Relaxed structures: TcCl6

In TcCl6, every Tc atom was replaced by W or Re. Each began in the structure of TcCl6, and the atoms and the lattice relaxed within its symmetry.

TcCl6 (P-31m), spin-polarized, relaxed in r2SCAN+rVV10 (VASP):
{"group": "P-31m", "cell": {"a": 5.877, "c": 5.338}, "sites": [["Cl", "6k", 0, 0.3174, 0.2464], ["Tc", "1a", 0, 0, 0]]}

TcCl6 (P-31m), spin-polarized, relaxed in rev-vdW-DF2 (VASP):
{"group": "P-31m", "cell": {"a": 5.883, "c": 5.33}, "sites": [["Cl", "6k", 0, 0.3178, 0.2475], ["Tc", "1a", 0, 0, 0]]}

TcCl6 (P-31m), spin-polarized, relaxed in BEEF-vdW (VASP):
{"group": "P-31m", "cell": {"a": 6.259, "c": 5.688}, "sites": [["Cl", "6k", 0, 0.3007, 0.2339], ["Tc", "1a", 0, 0, 0]]}

WCl6 (P-31m), relaxed in r2SCAN+rVV10 (VASP):
{"group": "P-31m", "cell": {"a": 6.025, "c": 5.576}, "sites": [["Cl", "6k", 0, 0.3105, 0.2376], ["W", "1a", 0, 0, 0]]}

WCl6 (P-31m), relaxed in BEEF-vdW (VASP):
{"group": "P-31m", "cell": {"a": 6.391, "c": 5.948}, "sites": [["Cl", "6k", 0, 0.2952, 0.2247], ["W", "1a", 0, 0, 0]]}

ReCl6 (P-31m), spin-polarized, relaxed in r2SCAN+rVV10 (VASP):
{"group": "P-31m", "cell": {"a": 5.923, "c": 5.437}, "sites": [["Cl", "6k", 0, 0.315, 0.2421], ["Re", "1a", 0, 0, 0]]}

ReCl6 (P-31m), spin-polarized, relaxed in rev-vdW-DF2 (VASP):
{"group": "P-31m", "cell": {"a": 5.937, "c": 5.429}, "sites": [["Cl", "6k", 0, 0.3156, 0.2436], ["Re", "1a", 0, 0, 0]]}

ReCl6 (P-31m), spin-polarized, relaxed in BEEF-vdW (VASP):
{"group": "P-31m", "cell": {"a": 6.301, "c": 5.811}, "sites": [["Cl", "6k", 0, 0.2985, 0.2288], ["Re", "1a", 0, 0, 0]]}

WCl6 (P-31m), held on the lattice of TcCl6, relaxed in r2SCAN+rVV10 (VASP):
{"group": "P-31m", "cell": {"a": 5.876, "c": 5.34}, "sites": [["Cl", "6k", 0, 0.3183, 0.2461], ["W", "1a", 0, 0, 0]]}

WCl6 (P-31m), held on the lattice of TcCl6, relaxed in rev-vdW-DF2 (VASP):
{"group": "P-31m", "cell": {"a": 5.883, "c": 5.33}, "sites": [["Cl", "6k", 0, 0.3192, 0.2476], ["W", "1a", 0, 0, 0]]}

WCl6 (P-31m), held on the lattice of TcCl6, relaxed in BEEF-vdW (VASP):
{"group": "P-31m", "cell": {"a": 6.262, "c": 5.686}, "sites": [["Cl", "6k", 0, 0.3013, 0.2337], ["W", "1a", 0, 0, 0]]}
